Relaxed structures: amorphous Ge24Te45.6Se30.4

A learned potential made each cell by melting and quenching, and set its density. DFT then relaxed only the atoms.

A cell of the glass (Ge19Se24Te36), relaxed in r2SCAN-D3:
79
Lattice="13.9401 0 0 0 13.9401 0 0 0 13.9401" pbc="T T T"
Se 1.079 3.399 0.346
Ge 8.165 4.134 0.308
Te 0.654 8.764 0.645
Ge 11.08 0.79 0.791
Te 5.538 4.977 1.213
Te 5.461 7.738 1.168
Ge 12.942 3.348 1.544
Te 9.392 6.095 1.701
Se 3.329 13.329 2.036
Te 8.888 0.229 2.139
Te 12.377 8.702 2.215
Te 3.817 10.854 2.258
Te 13.049 0.797 2.505
Te 12.746 11.56 2.646
Ge 7.558 7.557 2.744
Te 12.781 5.651 2.864
Te 1.611 5.915 2.959
Te 8.766 9.842 3.197
Te 9.292 2.675 3.366
Te 3.374 2.509 3.818
Te 6.173 2.746 4.108
Te 5.456 10.694 4.462
Ge 3.505 13.765 4.497
Te 6.226 13.864 4.566
Se 6.535 6.706 4.73
Ge 12.018 11.597 5.127
Te 1.403 9.525 5.168
Te 1.785 6.77 5.517
Ge 9.153 9.29 5.733
Se 10.347 13.204 5.733
Ge 10.174 2.771 5.896
Te 10.441 5.38 6.088
Se 11.516 9.455 6.078
Se 12.519 2.387 6.247
Te 2.203 3.394 6.253
Ge 8.328 6.94 6.254
Se 13.851 12.573 6.332
Te 3.53 10.444 6.589
Ge 12.158 0.168 6.994
Te 7.689 10.806 7.341
Te 8.631 1.547 7.61
Te 4.089 3.943 8.149
Te 4.513 6.721 8.111
Se 7.808 3.814 8.463
Te 7.17 6.974 8.656
Se 1.59 0.292 8.91
Te 0.394 5.42 8.932
Te 13.849 10.471 8.96
Se 11.824 0.088 9.346
Se 5.365 0.762 9.279
Se 10.706 7.404 9.268
Te 9.533 11.089 9.316
Se 11.284 3.388 10.035
Te 4.025 10.977 10.016
Ge 13.834 12.902 9.971
Ge 12.027 5.617 10.126
Ge 3.497 13.533 10.161
Se 0.855 3.551 10.584
Ge 9.001 3.721 10.561
Ge 9.708 8.952 10.848
Se 1.033 9.099 10.758
Se 5.489 4.188 11.09
Ge 6.095 1.912 11.265
Se 8.441 1.604 11.506
Se 8.863 5.428 12.193
Te 7.684 8.328 12.44
Ge 13.316 8.564 12.351
Se 11.333 9.795 12.426
Te 2.905 0.648 12.469
Ge 0.924 4.965 12.49
Se 12.654 6.132 12.484
Se 2.809 6.349 12.493
Te 13.823 13.036 12.611
Te 4.414 10.742 12.767
Se 11.247 13.171 12.943
Ge 3.935 4.126 13.015
Te 7.116 11.011 13.002
Se 5.337 0.827 13.239
Se 11.183 3.04 13.898

A cell of the glass (Ge19Se24Te36), relaxed in r2SCAN-D3:
79
Lattice="13.9401 0 0 0 13.9401 0 0 0 13.9401" pbc="T T T"
Ge 8.225 1.174 0.152
Te 2.442 3.413 0.175
Ge 5.063 4.366 0.53
Te 5.348 10.311 0.522
Se 7.957 6.237 0.592
Ge 11.443 9.528 1.136
Ge 11.7 13.353 1.17
Te 2.658 12.818 1.337
Ge 1.423 1.324 1.432
Se 12.972 11.343 1.478
Ge 5.181 13.62 1.617
Te 3.42 8.774 1.683
Se 12.661 7.71 2.073
Se 9.305 9.704 2.129
Se 8.735 2.238 2.255
Te 4.94 6.602 2.372
Se 6.322 11.724 2.455
Te 1.583 5.354 2.677
Se 4.918 1.447 3.158
Te 13.338 3.768 3.155
Se 9.478 5.706 3.344
Te 10.436 13.63 3.427
Ge 9.513 8.06 3.815
Te 0.822 1.499 3.971
Ge 7.079 1.814 3.996
Te 2.27 12.481 4.08
Te 1.462 7.442 4.629
Te 12.097 11.776 4.745
Te 7.208 8.732 4.857
Se 6.425 3.851 5.025
Te 11.682 8.653 5.175
Se 7.892 0.165 5.535
Ge 10.264 5.165 5.543
Te 4.03 6.91 5.459
Se 12.359 6.169 5.68
Te 11.069 2.707 5.769
Te 4.303 10.73 6.117
Se 8.406 10.521 6.244
Se 4.555 0.755 6.557
Ge 8.976 1.758 6.983
Te 2.522 3.814 6.977
Se 11.16 12.388 7.131
Ge 7.444 3.678 7.182
Te 0.837 13.463 7.236
Te 0.891 10.648 7.336
Te 8.724 5.89 7.479
Ge 4.591 12.681 7.825
Se 5.17 9.238 8.127
Te 3.331 6.167 8.162
Te 0.37 7.44 8.218
Ge 4.179 2.297 8.28
Ge 7.201 10.387 8.306
Te 13.398 3.088 8.414
Ge 12.551 10.962 8.534
Te 11.736 8.486 8.868
Se 6.652 12.596 9.031
Se 6.056 3.496 9.105
Ge 2.557 13.168 9.168
Te 9.63 0.707 9.276
Se 8.684 9.437 9.879
Te 11.103 2.856 10.06
Se 3.299 1.246 10.238
Te 1.082 3.551 10.638
Te 13.807 6.056 10.749
Te 12.866 12.496 10.686
Se 8.798 6.027 11.045
Te 1.508 11.809 11.158
Te 7.255 9.562 12.028
Te 4.668 5.954 12.294
Se 8.442 2.859 12.423
Ge 7.056 6.962 12.427
Te 11.319 8.865 12.573
Se 0.867 6.749 13.009
Ge 9.35 4.969 13.092
Te 9.712 13.057 13.415
Se 5.995 0.526 13.495
Se 11.646 4.693 13.556
Te 13.268 1.076 13.827
Ge 12.547 6.926 13.77

A cell of the glass (Ge19Se24Te36), relaxed in r2SCAN-D3:
79
Lattice="13.9401 0 0 0 13.9401 0 0 0 13.9401" pbc="T T T"
Ge 12.601 5.077 0.035
Se 13.136 7.375 0.31
Ge 2.6 13.202 0.271
Se 5.025 13.633 0.528
Te 3.141 6.358 0.712
Ge 4.596 2.029 0.781
Se 6.477 3.507 0.932
Se 5.791 9.705 0.899
Se 8.805 12.02 1.14
Se 9.383 8.105 1.329
Ge 10.443 10.262 1.371
Te 13.49 1.82 1.601
Ge 4.841 4.855 2.05
Te 1.859 10.165 2.048
Se 13.531 4.33 2.111
Ge 7.017 11.046 2.423
Te 1.174 12.852 2.487
Te 3.426 2.85 2.972
Te 9.693 5.295 3.249
Te 2.081 6.369 3.252
Te 5.423 12.815 3.494
Se 6.036 6.182 3.615
Te 11.508 10.544 3.715
Te 10.485 13.169 3.774
Te 10.378 2.783 4.212
Te 4.16 7.782 4.385
Se 7.732 9.893 4.394
Te 7.835 2.426 5.135
Te 13.529 8.007 5.431
Ge 6.424 11.519 5.526
Te 9.46 6.372 5.74
Te 13.834 1.282 5.765
Te 1.377 11.125 5.768
Te 13.506 5.206 5.879
Te 11.591 13.69 6.224
Se 3.82 0.625 6.334
Te 3.745 4.749 6.534
Ge 1.679 13.542 6.704
Te 7.59 4.596 6.843
Se 4.935 10.407 7.024
Te 7.934 13.181 6.984
Se 11.993 8.832 7.269
Ge 3.672 2.507 7.868
Se 1.776 10.124 8.094
Te 11.386 3.026 8.42
Te 2.817 6.438 8.506
Te 13.246 5.055 8.585
Te 8.572 11.046 8.728
Ge 6.338 9.668 8.78
Se 7.046 7.368 8.874
Ge 13.515 9.721 8.898
Te 5.959 2.612 9.089
Ge 6.202 0.006 9.177
Ge 1.864 13.605 9.185
Te 1.559 2.259 9.385
Se 12.478 11.786 9.481
Se 9.508 3.721 9.933
Te 4.031 13.038 10.535
Se 3.879 5.788 10.715
Se 4.969 9.625 10.747
Ge 5.682 7.352 10.843
Se 0.268 8.426 10.797
Se 0.392 12.545 10.767
Te 10.244 7.819 11.013
Te 8.066 13.487 11.032
Te 8.774 9.949 11.798
Te 11.696 0.725 11.9
Ge 9.943 2.62 12.04
Se 13.874 4.193 12.202
Ge 2.086 0.785 12.309
Ge 12.369 8.571 12.329
Se 7.801 1.626 12.512
Se 3.512 2.659 12.716
Ge 13.801 1.897 12.892
Se 6.722 6.6 12.863
Te 2.329 10.772 13.316
Te 12.211 10.883 13.475
Ge 7.604 8.644 13.743
Te 10.078 4.497 13.856

A cell of the glass (Ge19Se24Te36), relaxed in r2SCAN-D3:
79
Lattice="13.9401 0 0 0 13.9401 0 0 0 13.9401" pbc="T T T"
Se 12.604 8.26 0.044
Se 6.291 3.418 0.116
Ge 2.195 10.573 0.174
Se 11.57 0.569 0.65
Se 6.895 8.293 0.798
Ge 10.596 7.418 0.983
Ge 6.159 1.285 1.091
Ge 9.034 9.302 1.32
Te 13.796 11.063 1.64
Te 3.114 7.691 1.971
Te 6.636 4.86 2.226
Se 0.687 13.432 2.247
Te 8.076 0.021 2.308
Te 3.934 1.025 2.401
Ge 5.316 9.111 2.415
Te 4.837 11.653 2.399
Ge 11.494 1.897 2.598
Se 13.359 3.377 2.586
Se 9.527 3.218 2.728
Te 11.688 6.842 3.377
Te 4.299 4.91 3.619
Te 9.002 10.345 3.674
Te 1.871 9.285 3.863
Se 11.38 0.319 4.369
Ge 10.195 4.78 4.365
Ge 13.679 13.72 4.378
Ge 9.768 8.124 4.762
Te 7.46 0.42 4.932
Ge 4.872 0.946 4.857
Ge 13.606 3.457 4.939
Te 5.934 8.95 5.015
Te 8.042 6.157 5.073
Se 0.902 1.503 5.553
Se 13.764 11.715 5.629
Te 1.438 5.206 5.683
Te 4.732 3.323 5.905
Te 3.434 8.157 5.918
Se 11.526 3.816 6.099
Te 4.15 12.779 6.338
Te 13.837 7.278 6.501
Te 10.684 8.759 7.076
Te 8.508 10.383 7.691
Ge 0.076 12.653 7.822
Te 9.482 12.933 7.817
Se 12.759 0.723 8.242
Te 2.499 13.554 8.395
Te 9.026 2.766 8.454
Se 3.549 5.945 8.643
Te 13.037 10.526 8.94
Te 3.221 10.29 9.123
Te 13.32 6.427 9.198
Te 4.864 1.837 9.276
Se 0.299 4.087 9.254
Te 9.424 5.438 9.446
Te 6.811 8.082 9.722
Ge 4.195 7.914 9.829
Te 5.593 11.436 9.876
Ge 2.392 4.686 10.298
Te 7.417 1.743 10.371
Ge 12.036 0.308 10.452
Te 9.875 12.81 10.553
Te 6.962 5.478 10.689
Se 10.51 8.4 10.807
Se 3.458 2.743 11.169
Se 11.829 2.527 11.367
Ge 13.34 10.998 11.48
Ge 11.184 6.122 11.66
Se 13.745 13.299 11.824
Se 1.111 9.569 12.132
Se 1.802 5.896 12.226
Te 6.074 10.176 12.332
Te 3.899 7.379 12.382
Ge 11.41 9.774 12.518
Te 10.069 1.947 13.08
Se 2.805 12.811 13.117
Se 6.369 13.922 13.065
Se 9.532 5.855 13.586
Ge 4.943 12.116 13.747
Se 9.767 11.001 13.775

A cell of the glass (Ge19Se24Te36), relaxed in r2SCAN-D3:
79
Lattice="13.9401 0 0 0 13.9401 0 0 0 13.9401" pbc="T T T"
Te 5.8 10.815 0.137
Te 1.954 1.395 0.155
Se 7.833 0.807 0.309
Te 13.438 11.374 0.403
Ge 9.332 5.106 0.47
Te 1.123 5.201 0.484
Te 11.875 8.044 0.605
Te 2.215 11.166 0.617
Te 13.338 2.071 0.77
Te 5.363 0.699 1.09
Te 6.894 4.808 1.434
Te 8.145 11.29 1.381
Ge 13.135 13.6 1.779
Se 10.903 4.942 2.192
Te 0.213 6.902 2.549
Te 4.457 8.366 2.553
Se 10.915 13.384 2.678
Ge 10.013 2.694 2.791
Te 10.774 9.109 3.053
Te 2.951 4.111 3.192
Te 5.672 13.005 3.242
Ge 2.662 6.718 3.476
Te 7.534 3.504 3.727
Te 13.323 9.729 3.979
Te 0.494 13.529 4.078
Te 0.522 3.747 4.57
Ge 11.944 0.213 4.714
Te 7.284 0.414 5.105
Ge 4.794 8.677 5.146
Te 3.358 0.845 5.347
Te 11.165 2.635 5.26
Te 8.348 9.804 5.341
Se 9.954 6.117 5.771
Se 6.882 7.78 5.847
Se 4.563 10.949 5.877
Te 2.738 7.293 5.977
Ge 12.667 10.684 6.302
Ge 12.36 6.488 6.359
Ge 1.699 2.461 6.535
Te 10.954 12.618 6.566
Te 5.568 1.828 6.759
Te 6.706 11.377 7.301
Se 0.3 0.82 7.533
Se 0.79 10.964 7.499
Se 11.812 8.863 7.658
Se 2.966 3.954 7.923
Ge 9.616 5.933 8.092
Se 7.792 4.557 8.829
Te 11.994 5.378 8.808
Ge 13.895 9.2 8.83
Se 4.745 6.994 9.022
Se 1.254 7.23 9.092
Se 10.891 1.807 9.266
Te 8.858 8.153 9.287
Te 9.365 11.766 9.438
Ge 13.214 1.386 9.623
Te 5.055 11.291 9.678
Ge 6.959 6.556 9.804
Ge 2.492 3.04 10.058
Se 3.35 0.847 10.204
Se 7.374 1.124 10.422
Ge 9.527 0.217 10.454
Se 0.224 3.286 10.677
Se 13.571 13.455 11.029
Se 13.512 9.676 11.114
Ge 4.244 6.46 11.263
Ge 0.891 7.718 11.408
Te 7.268 11.184 11.376
Se 3.756 4.175 11.718
Ge 1.841 0 11.854
Se 2.859 11.796 12.139
Se 6.447 6.581 12.156
Ge 7.219 2.552 12.449
Te 9.815 3.433 12.47
Se 2.987 8.083 12.462
Se 13.511 6.112 12.576
Te 10.416 0.193 12.948
Te 9.498 7.537 13.307
Te 9.992 11.275 13.26

A cell of the glass (Ge19Se24Te36), relaxed in r2SCAN-D3:
79
Lattice="13.9401 0 0 0 13.9401 0 0 0 13.9401" pbc="T T T"
Te 7.622 6.695 0.027
Ge 2.602 4.257 0.308
Ge 13.635 6.397 0.421
Te 6.216 10.336 0.564
Ge 5.391 2.088 0.709
Ge 13.859 10.036 0.836
Se 1.052 2.554 0.903
Te 3.192 7.85 0.975
Se 12.554 12.028 1.098
Ge 6.629 12.748 1.427
Se 7.425 3.073 1.459
Se 8.99 13.077 1.672
Ge 11.962 4.43 2.336
Te 3.426 5.484 2.444
Ge 4.912 9.127 2.443
Se 9.832 9.126 2.447
Se 3.945 1.434 2.494
Se 13.809 5.899 2.737
Se 9.942 5.566 2.908
Se 12.147 2.222 3.082
Se 0.07 9.52 3.152
Ge 9.425 11.338 3.231
Ge 13.179 11.754 3.415
Te 6.291 7.113 3.479
Te 5.621 13.815 3.606
Se 3.861 10.475 4.097
Ge 8.274 8.614 4.167
Se 1.054 13.066 4.229
Se 1.639 2.971 4.536
Se 7.598 10.852 4.72
Te 2.615 8.456 5.015
Te 11.158 12.204 4.96
Ge 13.19 2.781 5.29
Ge 10.298 5.61 5.292
Te 5.281 2.971 6.007
Te 13.604 0.192 6.123
Se 9.189 7.565 6.116
Te 12.767 5.909 6.24
Te 9.663 3.356 6.418
Te 4.695 7.518 6.536
Ge 2.749 2.98 6.589
Te 13.489 8.432 7.357
Te 8.207 0.295 7.58
Te 2.214 0.639 7.913
Te 1.905 5.044 7.897
Ge 11.882 3.644 8.014
Ge 6.296 1.979 8.196
Te 7.621 9.834 8.194
Te 3.402 10.977 8.394
Te 6.307 12.225 8.693
Te 11.868 0.595 8.972
Te 3.618 8.29 9.01
Te 0.623 11.045 9.041
Te 6.132 5.757 9.134
Te 11.297 11.021 9.247
Te 11.491 8.211 9.286
Se 7.341 3.575 9.618
Te 4.497 0.845 9.728
Ge 0.421 1.068 10.033
Te 3.658 4.889 10.024
Te 10.787 4.561 10.398
Se 0.561 3.349 10.881
Te 7.196 9.28 10.889
Ge 10.704 2.007 10.975
Te 8.307 12.054 11.561
Te 8.403 1.068 11.705
Ge 0.198 11.473 11.73
Te 1.586 13.699 11.938
Te 11.057 11.491 11.973
Te 9.308 8.078 12.337
Se 4.345 3.368 12.916
Se 1.494 5.884 12.863
Se 11.853 1.243 12.967
Ge 13.53 2.856 13.021
Te 8.108 4.029 13.147
Se 1.813 10.484 13.436
Se 5.769 0.031 13.504
Se 12.554 8.361 13.639
Se 11.947 4.718 13.794
